Relaxed structures from a DFT study of interstitial H at the Σ3 (112)[1-10] symmetric tilt grain boundary in CsCl-type RhAl

They can include metastable forms and reference structures, such as a clean host or a free molecule. Learned potentials proposed many of the starting structures, and made any amorphous part.

A periodic cell (Al96HRh96), relaxed in r2SCAN with the first 24 atoms held:
193
Lattice="8.4246 5.159 0 -8.4246 5.159 0 0 0 29.5467" pbc="T T T"
Rh -2.107 2.631 0
Rh 2.106 2.631 0
Al -6.319 5.204 0
Al -2.106 5.204 0
Al 2.106 5.204 0
Al 6.318 5.204 0
Rh -2.106 7.79 0
Rh 2.106 7.79 0
Al 0 1.769 1.339
Al -4.212 6.928 1.339
Al 0 6.928 1.339
Al 4.212 6.928 1.339
Rh -4.213 4.329 1.374
Rh 0 4.329 1.374
Rh 4.213 4.329 1.374
Rh 0 9.488 1.374
Al 0 1.769 28.207
Rh -4.213 4.329 28.173
Rh 0 4.329 28.173
Rh 4.213 4.329 28.173
Al -4.212 6.928 28.207
Al 0 6.928 28.207
Al 4.212 6.928 28.207
Rh 0 9.488 28.173
Al -2.106 3.463 2.479
Al 2.107 3.463 2.477
Rh -6.318 6.056 2.508
Rh -2.105 6.056 2.508
Rh 2.107 6.058 2.504
Rh 6.319 6.056 2.509
Al -2.105 8.621 2.479
Al 2.107 8.621 2.476
Al 0.001 0.022 3.723
Al -4.21 5.181 3.723
Al 0.001 5.182 3.724
Al 4.214 5.181 3.724
Rh -4.211 2.595 3.773
Rh 0 2.595 3.772
Rh 4.215 2.595 3.772
Rh 0.001 7.754 3.773
Al -2.106 1.733 4.941
Al 2.108 1.736 4.935
Rh -6.316 4.315 4.946
Rh 2.108 4.325 4.938
Al -2.102 6.891 4.941
Al 2.108 6.891 4.938
Rh -2.104 4.316 4.952
Rh 6.321 4.316 4.952
Rh 0 0.867 6.17
Al -4.21 3.454 6.171
Al 0.002 3.458 6.167
Al 4.216 3.458 6.167
Rh -4.206 6.026 6.17
Rh 0.002 6.027 6.174
Rh 4.216 6.027 6.174
Al 0.004 8.614 6.171
Rh 2.11 2.609 7.35
Rh -2.108 2.591 7.384
Al -6.314 5.165 7.354
Al -2.102 5.168 7.385
Al 2.11 5.168 7.378
Al 6.323 5.168 7.385
Rh -2.096 7.75 7.384
Rh 2.11 7.743 7.379
Al -0.013 1.733 8.579
Rh -4.214 4.312 8.602
Rh 0.002 4.309 8.596
Rh 4.22 4.309 8.596
Al -4.189 6.892 8.58
Al 0.006 6.882 8.6
Al 4.216 6.882 8.6
Rh 0.012 9.471 8.602
Rh -6.313 6.082 9.713
Al -2.102 3.436 9.831
Al 2.112 3.46 9.819
Rh -2.091 6.015 9.82
Rh 2.112 6.011 9.819
Rh 6.315 6.015 9.82
Al -2.098 8.595 9.831
Al 2.112 8.566 9.81
Rh 0.016 2.563 10.994
Al 0.008 5.141 11.05
Al 4.217 5.141 11.05
Rh -4.214 7.722 10.994
Rh 0.016 7.735 11.009
Rh 4.211 7.735 11.009
H -6.313 5.124 11.059
Al -4.163 5.142 11.053
Al 8.388 5.143 11.053
Al -2.095 1.695 12.3
Al 2.114 1.725 12.328
Rh -2.089 4.256 12.271
Rh 2.114 4.262 12.268
Rh 6.316 4.256 12.271
Al 2.114 6.824 12.313
Al -2.102 6.854 12.3
Rh -6.311 4.179 12.393
Rh 0.015 0.821 13.402
Al 0.009 3.378 13.443
Al 4.218 3.379 13.443
Rh -4.209 5.98 13.402
Rh 0.005 5.977 13.409
Rh 4.226 5.978 13.409
Al -4.18 3.368 13.466
Al -0.017 8.527 13.466
Rh -2.092 2.519 14.786
Rh 2.116 2.523 14.793
Al -6.308 5.101 14.816
Al -2.097 5.104 14.787
Al 2.117 5.1 14.787
Al 6.33 5.104 14.787
Rh -2.1 7.678 14.785
Rh 2.116 7.652 14.826
Al -4.206 3.375 16.134
Al 0.007 3.378 16.125
Al 4.22 3.378 16.125
Al 0.009 8.535 16.134
Rh 0.007 0.818 16.16
Rh -4.203 5.976 16.16
Rh 0.005 5.974 16.161
Rh 4.224 5.974 16.161
Al -2.099 1.687 17.267
Al 2.114 1.688 17.268
Rh -6.312 4.255 17.304
Rh -2.1 4.252 17.297
Rh 2.113 4.253 17.297
Rh 6.326 4.252 17.297
Al -2.099 6.846 17.267
Al 2.114 6.842 17.277
Al -4.205 5.133 18.513
Al 0.005 5.131 18.512
Al 4.219 5.131 18.512
Al 0.005 10.291 18.513
Rh 0.007 2.558 18.56
Rh -4.205 7.718 18.56
Rh 0.006 7.716 18.563
Rh 4.219 7.717 18.563
Al -2.1 3.424 19.729
Al 2.112 3.424 19.729
Rh -6.313 5.999 19.739
Rh -2.101 5.999 19.739
Rh 2.112 5.998 19.74
Rh 6.324 5.999 19.739
Al -2.101 8.583 19.729
Al 2.112 8.582 19.732
Al 0.005 1.705 20.957
Rh -4.207 4.291 20.959
Rh 0.005 4.291 20.959
Rh 4.217 4.291 20.959
Al -4.207 6.864 20.957
Al 0.004 6.863 20.958
Al 4.217 6.863 20.959
Rh 0.004 9.45 20.959
Rh -2.102 2.573 22.168
Rh 2.11 2.572 22.168
Al -6.314 5.152 22.168
Al -2.102 5.152 22.168
Al 2.11 5.152 22.169
Al 6.322 5.152 22.168
Rh -2.102 7.732 22.168
Rh 2.11 7.731 22.169
Rh 0.003 0.854 23.377
Al -4.209 3.441 23.378
Al 0.003 3.441 23.378
Al 4.215 3.441 23.378
Rh -4.209 6.013 23.377
Rh 0.003 6.013 23.377
Rh 4.216 6.013 23.378
Al 0.003 8.6 23.378
Al -2.104 1.722 24.607
Al 2.108 1.722 24.607
Rh -6.316 4.306 24.598
Rh -2.104 4.306 24.597
Rh 2.108 4.305 24.597
Rh 6.321 4.306 24.597
Al -2.104 6.881 24.607
Al 2.108 6.88 24.607
Al 0.002 0.014 25.823
Rh -4.211 2.588 25.775
Rh 0.001 2.588 25.775
Rh 4.213 2.588 25.775
Al -4.211 5.173 25.823
Al 0.002 5.173 25.823
Al 4.214 5.173 25.823
Rh 0.001 7.747 25.775
Rh -6.318 6.052 27.039
Rh -2.105 6.052 27.039
Rh 2.107 6.052 27.039
Rh 6.319 6.052 27.039
Al -2.105 3.459 27.069
Al 2.107 3.458 27.068
Al -2.106 8.618 27.068
Al 2.107 8.618 27.068

A periodic cell (Al96HRh96), relaxed in r2SCAN with the first 24 atoms held:
193
Lattice="8.4246 5.159 0 -8.4246 5.159 0 0 0 29.5467" pbc="T T T"
Rh -2.107 2.631 0
Rh 2.106 2.631 0
Al -6.319 5.204 0
Al -2.106 5.204 0
Al 2.106 5.204 0
Al 6.318 5.204 0
Rh -2.106 7.79 0
Rh 2.106 7.79 0
Al 0 1.769 1.339
Al -4.212 6.928 1.339
Al 0 6.928 1.339
Al 4.212 6.928 1.339
Rh -4.213 4.329 1.374
Rh 0 4.329 1.374
Rh 4.213 4.329 1.374
Rh 0 9.488 1.374
Al 0 1.769 28.207
Rh -4.213 4.329 28.173
Rh 0 4.329 28.173
Rh 4.213 4.329 28.173
Al -4.212 6.928 28.207
Al 0 6.928 28.207
Al 4.212 6.928 28.207
Rh 0 9.488 28.173
Al -2.106 3.462 2.478
Al 2.107 3.462 2.478
Rh -6.317 6.055 2.508
Rh -2.106 6.055 2.508
Rh 2.107 6.055 2.508
Rh 6.319 6.055 2.508
Al -2.106 8.621 2.479
Al 2.107 8.621 2.479
Al 0.002 0.02 3.722
Al -4.21 5.179 3.725
Al 0.002 5.179 3.723
Al 4.214 5.179 3.724
Rh -4.211 2.593 3.773
Rh 0.002 2.593 3.772
Rh 4.214 2.593 3.773
Rh 0.002 7.754 3.769
Al -2.104 1.73 4.939
Al 2.109 1.73 4.939
Rh -2.105 4.313 4.95
Al -2.104 6.889 4.94
Al 2.109 6.889 4.94
Rh -6.315 4.314 4.951
Rh 2.11 4.313 4.95
Rh 6.321 4.314 4.951
Rh 0.004 0.863 6.168
Al -4.21 3.451 6.17
Al 0.004 3.454 6.166
Al 4.217 3.451 6.17
Rh -4.209 6.024 6.173
Rh 0.004 6.029 6.161
Rh 4.217 6.024 6.173
Al 0.004 8.609 6.167
Rh -2.104 2.584 7.38
Rh 2.114 2.584 7.38
Al -6.315 5.165 7.382
Al -2.102 5.167 7.378
Al 2.111 5.167 7.378
Al 6.325 5.165 7.382
Rh -2.102 7.744 7.383
Rh 2.112 7.744 7.383
Al 0.006 1.715 8.571
Rh -4.212 4.307 8.594
Rh 0.006 4.32 8.567
Rh 4.224 4.306 8.594
Al -4.207 6.877 8.596
Al 0.006 6.875 8.586
Al 4.22 6.877 8.596
Rh 0.006 9.459 8.588
Al -2.119 3.448 9.809
Al 2.133 3.448 9.81
Rh -6.321 6.018 9.825
Rh -2.103 6.013 9.814
Rh 2.117 6.013 9.814
Rh 6.335 6.018 9.825
Al -2.1 8.598 9.826
Al 2.114 8.598 9.826
Rh 0.008 2.643 10.915
Al -4.206 5.14 11.047
Al 4.221 5.14 11.047
Al 0.008 5.165 11.036
Rh -4.197 7.728 10.998
Rh 0.008 7.72 10.99
Rh 4.214 7.729 10.998
Al 0.007 10.256 11.028
H 0.017 1.597 12.182
Al -2.137 1.688 12.308
Al 2.156 1.688 12.309
Rh -2.091 4.249 12.259
Rh 2.108 4.248 12.26
Rh -6.314 4.262 12.269
Rh 6.331 4.262 12.268
Al -2.095 6.85 12.292
Al 2.114 6.849 12.292
Al -4.201 3.384 13.438
Al 4.219 3.384 13.438
Rh -4.187 5.979 13.403
Rh 0.01 5.976 13.399
Rh 4.207 5.979 13.403
Al 0.009 8.489 13.434
Rh 0.01 0.699 13.527
Al 0.009 3.406 13.465
Rh -2.086 2.522 14.771
Rh 2.108 2.522 14.771
Al -6.267 5.098 14.801
Al -2.094 5.107 14.783
Al 2.117 5.106 14.782
Al 6.289 5.098 14.802
Rh -2.101 7.678 14.78
Rh 2.124 7.678 14.78
Al -4.198 3.384 16.121
Al 0.009 3.387 16.134
Al 4.216 3.384 16.121
Al 0.009 8.558 16.114
Rh 0.009 0.839 16.204
Rh -4.201 5.987 16.162
Rh 0.009 5.989 16.155
Rh 4.22 5.987 16.162
Al -2.101 1.699 17.27
Al 2.118 1.699 17.27
Rh -6.309 4.26 17.295
Rh -2.097 4.263 17.294
Rh 2.113 4.263 17.294
Rh 6.325 4.261 17.295
Al -2.094 6.857 17.264
Al 2.111 6.857 17.264
Al -4.204 5.141 18.511
Al 0.007 5.144 18.509
Al 4.219 5.141 18.511
Al 0.007 10.298 18.526
Rh 0.008 2.574 18.57
Rh -4.204 7.727 18.558
Rh 0.008 7.728 18.557
Rh 4.22 7.727 18.558
Al -2.1 3.434 19.729
Al 2.113 3.434 19.729
Rh -6.31 6.007 19.739
Rh -2.1 6.009 19.737
Rh 2.113 6.009 19.737
Rh 6.323 6.007 19.739
Al -2.1 8.591 19.729
Al 2.113 8.591 19.729
Al 0.006 1.713 20.959
Rh -4.206 4.298 20.958
Rh 0.005 4.301 20.96
Rh 4.217 4.298 20.958
Al -4.206 6.872 20.956
Al 0.006 6.872 20.955
Al 4.217 6.871 20.956
Rh 0.006 9.457 20.961
Rh -2.102 2.58 22.168
Rh 2.111 2.58 22.168
Al -6.313 5.159 22.168
Al -2.101 5.159 22.168
Al 2.111 5.159 22.167
Al 6.322 5.159 22.168
Rh -2.101 7.739 22.168
Rh 2.111 7.739 22.168
Rh 0.004 0.86 23.377
Al -4.209 3.446 23.378
Al 0.003 3.447 23.378
Al 4.216 3.446 23.378
Rh -4.208 6.019 23.376
Rh 0.004 6.019 23.377
Rh 4.216 6.019 23.376
Al 0.003 8.605 23.379
Al -2.104 1.726 24.607
Al 2.109 1.726 24.607
Rh -6.316 4.31 24.597
Rh -2.104 4.31 24.597
Rh 2.109 4.31 24.597
Rh 6.321 4.31 24.597
Al -2.104 6.885 24.607
Al 2.109 6.885 24.607
Al 0.002 0.017 25.823
Rh -4.211 2.591 25.774
Rh 0.001 2.591 25.774
Rh 4.214 2.591 25.774
Al -4.21 5.176 25.823
Al 0.002 5.176 25.823
Al 4.214 5.176 25.823
Rh 0.001 7.75 25.775
Rh -6.317 6.054 27.039
Rh -2.105 6.054 27.039
Rh 2.107 6.054 27.039
Rh 6.319 6.054 27.039
Al -2.105 3.46 27.068
Al 2.107 3.46 27.068
Al -2.105 8.619 27.068
Al 2.107 8.619 27.068

A slab (Al96HRh96), relaxed in r2SCAN with the first 24 atoms held:
193
Lattice="8.4246 5.159 0 -8.4246 5.159 0 0 0 41.01" pbc="T T F"
Rh -4.213 4.344 18.525
Rh 0 4.344 18.525
Rh 4.213 4.344 18.525
Rh 0 9.503 18.525
Al 0 1.785 18.557
Al -4.212 6.944 18.557
Al 0 6.944 18.557
Al 4.212 6.944 18.557
Rh -2.107 2.648 19.896
Rh 2.106 2.648 19.896
Al -6.319 5.22 19.896
Al -2.106 5.22 19.896
Al 2.106 5.22 19.896
Al 6.318 5.22 19.896
Rh -2.106 7.807 19.896
Rh 2.106 7.807 19.896
Al 0 1.784 21.236
Al -4.212 6.943 21.236
Al 0 6.943 21.236
Al 4.212 6.943 21.236
Rh -4.213 4.344 21.27
Rh 0 4.344 21.27
Rh 4.213 4.344 21.27
Rh 0 9.503 21.27
Al -4.217 3.421 6.513
Al -0.005 3.421 6.513
Al 4.207 3.421 6.513
Al -0.005 8.579 6.513
Rh -0.005 0.831 6.588
Rh -4.217 5.99 6.588
Rh -0.005 5.99 6.588
Rh 4.207 5.99 6.588
Al -2.112 1.673 7.526
Al 2.101 1.673 7.526
Al -2.112 6.832 7.526
Al 2.101 6.832 7.526
Rh -6.323 4.228 7.651
Rh -2.111 4.228 7.651
Rh 2.101 4.228 7.651
Rh 6.314 4.228 7.651
Rh -0.007 2.567 8.915
Al -4.219 5.152 8.858
Al -0.006 5.152 8.858
Al 4.206 5.152 8.858
Rh -4.219 7.725 8.915
Rh -0.007 7.725 8.915
Rh 4.206 7.725 8.915
Al -0.006 10.311 8.858
Al -2.113 3.438 10.038
Al 2.1 3.438 10.038
Al -2.113 8.597 10.038
Al 2.1 8.597 10.038
Rh -6.325 6.021 10.101
Rh -2.112 6.021 10.101
Rh 2.1 6.021 10.101
Rh 6.312 6.021 10.101
Al -0.006 1.72 11.295
Rh -4.218 4.299 11.304
Rh -0.006 4.3 11.305
Rh 4.206 4.299 11.304
Al -4.218 6.879 11.295
Al -0.006 6.879 11.295
Al 4.207 6.879 11.295
Rh -0.006 9.458 11.304
Rh -2.111 2.598 12.522
Rh 2.101 2.598 12.522
Al -6.323 5.17 12.501
Al -2.111 5.17 12.501
Al 2.101 5.17 12.501
Al 6.313 5.17 12.501
Rh -2.112 7.757 12.522
Rh 2.101 7.758 12.522
Rh -0.004 0.873 13.721
Al -4.216 3.46 13.721
Al -0.004 3.46 13.721
Al 4.208 3.46 13.721
Rh -4.216 6.032 13.721
Rh -0.004 6.032 13.722
Rh 4.208 6.032 13.721
Al -0.004 8.619 13.721
Al -2.109 1.742 14.948
Al 2.103 1.742 14.948
Rh -6.321 4.328 14.946
Rh -2.109 4.328 14.945
Rh 2.103 4.328 14.946
Rh 6.315 4.328 14.945
Al -2.109 6.901 14.948
Al 2.103 6.901 14.948
Rh -4.214 2.606 16.123
Rh -0.002 2.606 16.123
Rh 4.21 2.606 16.123
Rh -0.002 7.765 16.123
Al -0.002 0.033 16.169
Al -4.214 5.191 16.169
Al -0.002 5.191 16.169
Al 4.21 5.191 16.169
Al -2.107 3.476 17.413
Al 2.105 3.475 17.414
Rh -6.319 6.068 17.387
Rh -2.107 6.068 17.387
Rh 2.105 6.069 17.387
Rh 6.317 6.069 17.387
Al -2.107 8.634 17.413
Al 2.105 8.634 17.413
Al -2.107 3.475 22.377
Al 2.105 3.475 22.377
Rh -6.32 6.069 22.406
Rh -2.107 6.068 22.407
Rh 2.105 6.068 22.406
Rh 6.317 6.069 22.406
Al -2.107 8.634 22.377
Al 2.105 8.634 22.377
Al -0.002 0.033 23.625
Al -4.215 5.192 23.624
Al -0.002 5.192 23.625
Al 4.21 5.191 23.625
Rh -4.214 2.607 23.671
Rh -0.002 2.607 23.671
Rh 4.21 2.607 23.671
Rh -0.002 7.766 23.671
Al -2.109 1.74 24.841
Al 2.103 1.741 24.841
Rh -6.322 4.326 24.85
Al -2.109 6.899 24.841
Al 2.103 6.9 24.84
Rh -2.109 4.324 24.851
Rh 2.103 4.324 24.851
Rh 6.315 4.325 24.851
Rh -0.005 0.878 26.071
Al -4.217 3.462 26.074
Al -0.004 3.462 26.076
Al 4.208 3.462 26.076
Rh -4.216 6.037 26.07
Rh -0.004 6.035 26.071
Rh 4.208 6.036 26.071
Al -0.004 8.621 26.073
Rh -2.112 2.591 27.28
Rh 2.1 2.592 27.281
Al -6.325 5.173 27.282
Al -2.111 5.171 27.282
Al 2.1 5.172 27.282
Al 6.312 5.171 27.282
Rh -2.111 7.75 27.279
Rh 2.101 7.753 27.276
Al -0.006 1.727 28.514
Rh -4.219 4.314 28.487
Rh -0.007 4.311 28.492
Rh 4.205 4.313 28.491
Al -4.218 6.885 28.509
Al -0.006 6.886 28.509
Al 4.206 6.886 28.509
Rh -0.007 9.474 28.486
Al -2.114 3.434 29.716
Al 2.098 3.436 29.72
Rh -6.326 6.015 29.703
Rh -2.113 6.013 29.701
Rh 2.099 6.019 29.695
Rh 6.311 6.014 29.702
Al -2.114 8.594 29.712
Al 2.098 8.594 29.713
Rh -0.009 2.576 30.915
Rh -4.219 7.733 30.904
Rh -0.01 7.741 30.901
Rh 4.202 7.736 30.905
Al -4.218 5.15 30.969
Al -0.003 5.154 30.972
Al 4.201 5.154 30.976
Al 8.416 5.155 30.97
Rh -6.33 4.276 32.091
Rh -2.114 4.279 32.093
Rh 2.099 4.275 32.098
Rh 6.311 4.281 32.091
Al -2.114 6.862 32.149
Al -2.121 1.704 32.151
Al 2.09 1.706 32.156
Al 2.095 6.858 32.153
Rh -4.239 5.949 33.342
Rh 0 5.935 33.346
Rh -0.008 0.782 33.357
Rh 4.195 5.936 33.365
Al -4.223 3.388 33.47
Al 0.03 3.369 33.516
Al 4.218 3.393 33.474
Al -0.002 8.537 33.478
Rh -2.119 2.55 34.415
Rh -2.108 7.703 34.419
Rh 2.105 7.69 34.421
Rh 2.177 2.519 34.502
Al -6.323 5.124 34.506
Al -2.092 5.138 34.489
Al 6.298 5.137 34.492
Al 2.086 5.105 34.556
H 1.574 3.647 35.611

A slab (Al96HRh96), relaxed in r2SCAN with the first 24 atoms held:
193
Lattice="8.4246 5.159 0 -8.4246 5.159 0 0 0 41.01" pbc="T T F"
Rh -4.213 4.344 18.525
Rh 0 4.344 18.525
Rh 4.213 4.344 18.525
Rh 0 9.503 18.525
Al 0 1.785 18.557
Al -4.212 6.944 18.557
Al 0 6.944 18.557
Al 4.212 6.944 18.557
Rh -2.107 2.648 19.896
Rh 2.106 2.648 19.896
Al -6.319 5.22 19.896
Al -2.106 5.22 19.896
Al 2.106 5.22 19.896
Al 6.318 5.22 19.896
Rh -2.106 7.807 19.896
Rh 2.106 7.807 19.896
Al 0 1.784 21.236
Al -4.212 6.943 21.236
Al 0 6.943 21.236
Al 4.212 6.943 21.236
Rh -4.213 4.344 21.27
Rh 0 4.344 21.27
Rh 4.213 4.344 21.27
Rh 0 9.503 21.27
H 0.017 4.865 5.303
Al -4.218 3.427 6.523
Al -0.005 3.427 6.5
Al 4.211 3.426 6.522
Al -0.001 8.581 6.485
Rh -0.004 0.851 6.576
Rh -4.21 5.998 6.586
Rh -0.002 5.953 6.583
Rh 4.206 5.998 6.586
Al -2.111 1.679 7.513
Al 2.104 1.68 7.511
Al -2.11 6.838 7.537
Al 2.103 6.84 7.534
Rh -6.327 4.232 7.646
Rh 6.322 4.23 7.644
Rh -2.117 4.232 7.683
Rh 2.111 4.234 7.683
Al -0.004 10.311 8.849
Rh -0.004 2.57 8.905
Al -0.005 5.141 8.88
Al -4.226 5.156 8.859
Al 4.217 5.156 8.859
Rh -4.213 7.727 8.917
Rh -0.004 7.708 8.894
Rh 4.203 7.726 8.918
Al -2.112 3.434 10.048
Al 2.103 3.434 10.048
Al -2.107 8.599 10.034
Al 2.097 8.598 10.035
Rh -6.325 6.024 10.097
Rh -2.112 6.023 10.104
Rh 2.102 6.022 10.103
Rh 6.316 6.023 10.097
Al -0.004 1.722 11.289
Rh -4.217 4.301 11.303
Rh -0.004 4.298 11.308
Rh 4.209 4.3 11.303
Al -4.217 6.88 11.296
Al -0.004 6.881 11.291
Al 4.209 6.88 11.296
Rh -0.004 9.456 11.297
Rh -2.11 2.597 12.525
Rh 2.102 2.597 12.525
Al -6.322 5.172 12.498
Al -2.111 5.171 12.502
Al 2.104 5.171 12.502
Al 6.316 5.171 12.499
Rh -2.11 7.758 12.52
Rh 2.102 7.758 12.52
Rh -0.003 0.872 13.719
Al -4.216 3.461 13.721
Al -0.003 3.46 13.723
Al 4.21 3.46 13.721
Rh -4.215 6.032 13.722
Rh -0.003 6.032 13.72
Rh 4.21 6.032 13.722
Al -0.003 8.619 13.72
Al -2.108 1.742 14.95
Al 2.104 1.742 14.949
Rh -6.321 4.329 14.944
Rh -2.108 4.329 14.946
Rh 2.104 4.329 14.946
Rh 6.317 4.329 14.944
Al -2.108 6.901 14.947
Al 2.104 6.901 14.947
Rh -4.214 2.607 16.123
Rh -0.001 2.606 16.123
Rh 4.211 2.607 16.123
Rh -0.002 7.765 16.122
Al -0.001 0.032 16.169
Al -4.214 5.192 16.169
Al -0.002 5.192 16.169
Al 4.211 5.192 16.169
Al -2.107 3.476 17.414
Al 2.106 3.476 17.414
Rh -6.319 6.069 17.387
Rh -2.107 6.069 17.387
Rh 2.105 6.069 17.387
Rh 6.318 6.069 17.387
Al -2.106 8.635 17.413
Al 2.105 8.635 17.413
Al -2.107 3.475 22.377
Al 2.106 3.475 22.377
Rh -6.32 6.068 22.407
Rh -2.107 6.068 22.407
Rh 2.105 6.068 22.407
Rh 6.317 6.068 22.407
Al -2.107 8.634 22.377
Al 2.105 8.634 22.377
Al -0.002 0.032 23.625
Al -4.215 5.191 23.625
Al -0.002 5.191 23.625
Al 4.21 5.191 23.625
Rh -4.214 2.606 23.671
Rh -0.002 2.607 23.671
Rh 4.21 2.606 23.671
Rh -0.002 7.765 23.671
Al -2.109 1.74 24.841
Al 2.103 1.74 24.841
Al -2.109 6.899 24.841
Al 2.103 6.899 24.841
Rh -6.322 4.324 24.851
Rh -2.109 4.324 24.851
Rh 2.103 4.324 24.851
Rh 6.315 4.324 24.851
Rh -0.004 0.877 26.071
Al -4.216 3.462 26.075
Al -0.004 3.462 26.075
Al 4.208 3.462 26.075
Rh -4.217 6.036 26.071
Rh -0.004 6.036 26.071
Rh 4.208 6.036 26.071
Al -0.004 8.621 26.075
Rh -2.111 2.592 27.281
Rh 2.101 2.592 27.281
Al -6.324 5.172 27.282
Al -2.111 5.172 27.282
Al 2.101 5.172 27.282
Al 6.313 5.172 27.282
Rh -2.111 7.751 27.28
Rh 2.101 7.751 27.28
Al -0.006 1.727 28.51
Rh -4.219 4.315 28.489
Rh -0.006 4.314 28.489
Rh 4.206 4.315 28.489
Al -4.218 6.886 28.51
Al -0.006 6.886 28.51
Al 4.206 6.886 28.51
Rh -0.007 9.473 28.489
Al -2.113 3.436 29.714
Al 2.099 3.436 29.714
Rh -6.325 6.016 29.702
Rh -2.113 6.016 29.702
Rh 2.099 6.016 29.702
Rh 6.311 6.016 29.702
Al -2.113 8.595 29.714
Al 2.099 8.595 29.714
Rh -0.008 2.579 30.906
Rh 4.205 2.579 30.906
Rh -0.008 7.738 30.906
Rh 4.205 7.738 30.906
Al -4.22 5.156 30.972
Al -0.008 5.156 30.972
Al 4.205 5.156 30.972
Al 8.417 5.156 30.972
Rh -6.326 4.283 32.092
Rh -2.114 4.283 32.092
Rh 2.098 4.283 32.092
Rh 6.311 4.283 32.092
Al -2.114 1.709 32.151
Al 2.099 1.709 32.151
Al -2.114 6.868 32.151
Al 2.099 6.868 32.151
Rh -0.006 0.787 33.357
Rh -4.218 5.946 33.357
Rh -0.006 5.946 33.357
Rh 4.207 5.946 33.357
Al -4.219 3.39 33.482
Al -0.007 3.39 33.482
Al 4.206 3.39 33.482
Al -0.007 8.549 33.482
Rh -2.112 2.549 34.42
Rh 2.1 2.549 34.42
Rh -2.112 7.708 34.42
Rh 2.1 7.708 34.42
Al -6.324 5.138 34.494
Al -2.112 5.138 34.494
Al 2.101 5.138 34.494
Al 6.313 5.138 34.494
